Relaxed structures: Fm-3m HoTe(100) on C2/c Bi2Se3O10(110)

7 cells of HoTe(100) on 2 of Bi2Se3O10(110), with [01-3] along [1-12]; the film is strained by +3.5% and −2.4% in the plane and +0.2% along its normal. The learned potential PET-MAD placed the film on the substrate, for up to three pairs of terminations. DFT then relaxed up to 6 Å on each side of the interface, with the rest of the substrate held and the rest of the film rigid, and the same atoms of each slab alone.

The interface (24 Bi, 28 Ho, 120 O, 36 Se and 28 Te atoms), relaxed in r2SCAN+rVV10:
236
Lattice="4.9895 8.1587 0 -11.0677 8.1587 0 0 0 46.08" pbc="T T F"
O -1.883 3.969 6.976
O -4.922 12.128 6.976
Se -0.945 5.338 7.398
Se -3.984 13.496 7.398
O 0.618 4.829 7.594
O -2.421 12.988 7.594
O -4.752 4.721 8.254
O -7.791 12.88 8.254
Se -5.075 6.401 8.408
Se 2.954 6.401 8.408
O -9.153 8.04 8.749
O -1.125 8.04 8.749
O -6.527 8.93 8.747
O 1.502 8.93 8.747
O -3.564 6.995 8.84
O -6.603 15.153 8.84
Bi -3.015 3.434 8.852
Bi -6.054 11.593 8.852
O -1.405 5.194 9.136
O -4.445 13.353 9.136
O -0.912 2.332 9.533
Se -7.992 8.956 9.474
Se 0.036 8.956 9.474
O -3.951 10.491 9.533
O -8.399 10.561 9.48
O -0.371 10.561 9.48
O -5.968 6.279 9.894
O 2.061 6.279 9.894
Bi 1.12 4.25 10.049
Bi -1.919 12.408 10.049
Bi -2.169 6.79 10.565
Bi -5.208 14.948 10.565
O -3.29 4.762 10.854
O -6.329 12.921 10.854
O -8.043 8.4 11.034
O -0.014 8.4 11.034
Se -1.027 1.764 11.087
Se -4.066 9.923 11.087
O -3.909 8.288 11.213
O 4.119 8.288 11.213
O -0.056 5.457 11.636
O -3.095 13.616 11.636
O -2.549 2.007 11.67
O -5.588 10.165 11.67
O 0.163 2.527 11.91
O -2.877 10.686 11.91
O -5.617 4.169 11.957
O 2.411 4.169 11.957
Se -4.022 4.433 12.396
Se -7.061 12.592 12.396
Bi -6.23 7.69 12.475
Bi 1.799 7.69 12.475
O -4.122 6.107 12.914
O -7.161 14.266 12.914
Se -0.033 4.947 13.313
O -9.845 8.015 13.321
O -1.816 8.015 13.321
Se -3.072 13.106 13.313
O -1.692 5.171 13.628
O -7.426 9.191 13.637
O 0.603 9.191 13.637
O -4.731 13.33 13.628
O -7.301 6.347 13.944
O 0.728 6.347 13.944
Se -9.084 9.415 13.952
Se -1.056 9.415 13.952
O -4.996 8.256 14.351
O 3.033 8.256 14.351
Bi -2.931 6.66 14.768
Bi -5.97 14.819 14.768
Se -2.031 1.76 14.939
Se -5.07 9.919 14.939
O -0.372 1.884 15.306
O -3.677 4.234 15.281
O -3.411 10.043 15.306
O -6.716 12.392 15.281
O 1.613 3.772 15.516
O -1.426 11.931 15.516
O -9.01 8.916 15.644
O -0.981 8.916 15.644
Se -5.046 4.407 16.191
O -1.118 5.97 16.234
Se -8.085 12.566 16.191
O -4.157 14.129 16.234
O -5.132 6.05 16.39
O 2.897 6.05 16.39
O -5.831 9.608 16.443
O 2.198 9.608 16.443
Bi -6.946 7.642 16.691
Bi 1.083 7.642 16.691
Bi 0.867 1.933 17.18
Bi -2.172 10.092 17.18
O -3.287 8.125 17.429
O 4.742 8.125 17.429
O -0.946 3.525 17.482
O -3.985 11.684 17.482
O -8 11.764 17.638
O 0.029 11.764 17.638
Se -1.032 5.168 17.68
Se -4.071 13.326 17.68
O -8.136 8.818 18.227
O -0.108 8.818 18.227
O -7.691 5.803 18.355
O 0.337 5.803 18.355
O -2.401 5.341 18.591
O -5.706 7.691 18.566
O 2.323 7.691 18.566
O -5.44 13.5 18.591
Se -4.047 7.815 18.933
Se 3.981 7.815 18.933
Bi -3.147 2.915 19.104
Bi -6.186 11.073 19.104
O -1.083 1.319 19.521
O -4.122 9.478 19.521
O 1.223 3.228 19.928
Se -8.062 8.318 19.919
Se -0.033 8.318 19.919
O -1.816 11.387 19.928
O -4.387 4.404 20.243
O -9.72 8.542 20.235
O -1.692 8.542 20.235
O -7.426 12.563 20.243
Se -6.045 4.628 20.559
Se 1.983 4.628 20.559
O -7.301 9.718 20.55
O 0.728 9.718 20.55
O -1.956 3.468 20.957
O -4.996 11.627 20.957
Bi 0.103 1.877 21.377
Bi -2.979 10.007 21.362
Se -4.971 13.308 21.53
Se -2.203 5.104 21.568
O -0.576 5.468 21.93
O -3.709 7.722 21.87
O 4.427 7.632 22
O 1.744 7.006 22.138
O -3.357 13.199 22.085
O 1.925 4.134 22.229
O -0.956 12.302 22.249
O -6.332 7.253 22.305
O 2.792 9.44 22.698
Se 3.015 7.788 22.838
Se -4.954 7.931 22.948
O -5.045 9.613 22.939
O -5.878 13.118 22.919
O -2.892 4.683 23.06
O -9.194 9.519 23.138
Bi -6.914 11.148 23.239
Bi 1.016 10.906 23.398
Bi 0.698 5.321 23.719
Bi -7.017 5.433 23.803
O -2.085 9.403 23.791
O -0.257 3.328 23.93
O -8.699 7.049 24.113
O -4.721 7.261 24.405
O 3.059 7.316 24.408
Se -8.661 8.656 24.436
O -1.449 6.821 24.558
O -8.272 12.443 24.612
O 0.351 8.809 24.695
O -7.151 9.222 24.745
Se -1.244 8.45 24.815
Se -0.981 2.18 25.001
O -0.281 12.001 24.964
O -2.614 2.641 25.066
O -5.86 11.562 25.141
O -3.275 12.126 25.09
Se -4.351 10.921 25.598
O -9.59 8.952 25.775
Bi -6.099 15.188 26.095
Bi -2.629 5.621 26.329
Se -8.344 12.214 26.301
O -1.763 8.782 26.39
O -0.559 2.697 26.547
O 1.206 4.816 26.501
Se -0.872 11.55 26.517
O -7.448 13.552 26.959
O -5.983 4.932 27.249
O 0.55 10.874 27.227
O -4.494 11.27 27.268
Ho -0.301 4.247 27.907
Ho -2.374 7.852 28.245
Te -4.332 14.309 28.767
Ho 3.649 6.574 28.869
Te -5.471 8.365 29.104
Ho 1.204 10.207 29.072
Te 0.582 7.19 29.231
Ho -6.352 5.483 29.308
Ho -4.921 11.352 29.299
Te -0.67 1.421 29.408
Te -3.146 4.999 29.428
Te -1.866 10.609 29.516
Te -8.099 11.77 29.46
Ho -8.532 8.845 29.702
Ho -4.193 14.194 31.933
Ho -5.765 8.372 32.155
Te 3.721 6.545 32.307
Ho 0.595 7.149 32.325
Ho -0.642 1.31 32.355
Ho -3.005 4.849 32.402
Te 1.229 10.089 32.407
Ho -1.878 10.692 32.434
Ho -8.016 11.749 32.385
Te 0.001 4.243 32.547
Te -6.147 5.434 32.515
Te -2.53 7.783 32.547
Te -4.93 11.29 32.502
Te -8.708 8.858 32.702
Te -0.66 1.359 35.343
Te -3.11 4.856 35.343
Te 0.61 7.187 35.343
Te -5.559 8.352 35.343
Te -1.839 10.683 35.343
Te -8.008 11.849 35.343
Te -4.289 14.18 35.343
Ho -0.022 4.27 35.863
Ho -6.191 5.436 35.863
Ho 3.698 6.601 35.863
Ho -2.471 7.767 35.863
Ho -8.64 8.933 35.863
Ho 1.248 10.098 35.863
Ho -4.921 11.264 35.863
Ho -0.658 1.363 38.291
Ho -3.107 4.859 38.291
Ho 0.612 7.191 38.291
Ho -5.557 8.356 38.291
Ho -1.837 10.687 38.291
Ho -8.006 11.853 38.291
Ho -4.287 14.184 38.291
Te -0.023 4.276 38.968
Te -6.192 5.441 38.968
Te 3.696 6.607 38.968
Te -2.473 7.773 38.968
Te -8.642 8.938 38.968
Te 1.247 10.104 38.968
Te -4.922 11.269 38.968

The strained slab of Fm-3m HoTe(100) alone (28 Ho and 28 Te atoms), relaxed in r2SCAN+rVV10:
56
Lattice="4.9895 8.1587 0 -11.0677 8.1587 0 0 0 23.04" pbc="T T F"
Te -0.584 1.498 6.545
Te -3.029 4.995 6.542
Te 0.689 7.326 6.546
Te -5.483 8.491 6.546
Te -1.763 10.822 6.544
Te -7.93 11.988 6.546
Te -4.208 14.318 6.547
Ho 0.052 4.413 7.268
Ho -6.111 5.575 7.268
Ho 3.774 6.743 7.268
Ho -2.398 7.909 7.268
Ho -8.57 9.075 7.268
Ho 1.319 10.242 7.268
Ho -4.846 11.405 7.268
Ho -0.58 1.496 9.622
Ho -3.035 4.994 9.62
Ho 0.687 7.324 9.622
Ho -5.477 8.488 9.623
Ho -1.759 10.82 9.621
Ho -7.932 11.988 9.623
Ho -4.215 14.319 9.623
Te 0.05 4.411 10.243
Te -6.12 5.576 10.243
Te 3.769 6.743 10.243
Te -2.397 7.907 10.243
Te -8.564 9.073 10.243
Te 1.324 10.238 10.243
Te -4.847 11.404 10.243
Te -0.597 1.501 12.903
Te -3.046 4.997 12.903
Te 0.674 7.328 12.903
Te -5.495 8.494 12.903
Te -1.776 10.825 12.903
Te -7.945 11.99 12.903
Te -4.225 14.321 12.903
Ho 0.042 4.412 13.422
Ho -6.127 5.578 13.422
Ho 3.761 6.743 13.422
Ho -2.408 7.909 13.422
Ho -8.577 9.074 13.422
Ho 1.312 10.24 13.422
Ho -4.857 11.405 13.422
Ho -0.594 1.504 15.851
Ho -3.044 5.001 15.851
Ho 0.676 7.332 15.851
Ho -5.493 8.498 15.851
Ho -1.774 10.829 15.851
Ho -7.943 11.994 15.851
Ho -4.223 14.325 15.851
Te 0.04 4.417 16.528
Te -6.129 5.583 16.528
Te 3.76 6.748 16.528
Te -2.409 7.914 16.528
Te -8.578 9.08 16.528
Te 1.31 10.245 16.528
Te -4.859 11.411 16.528
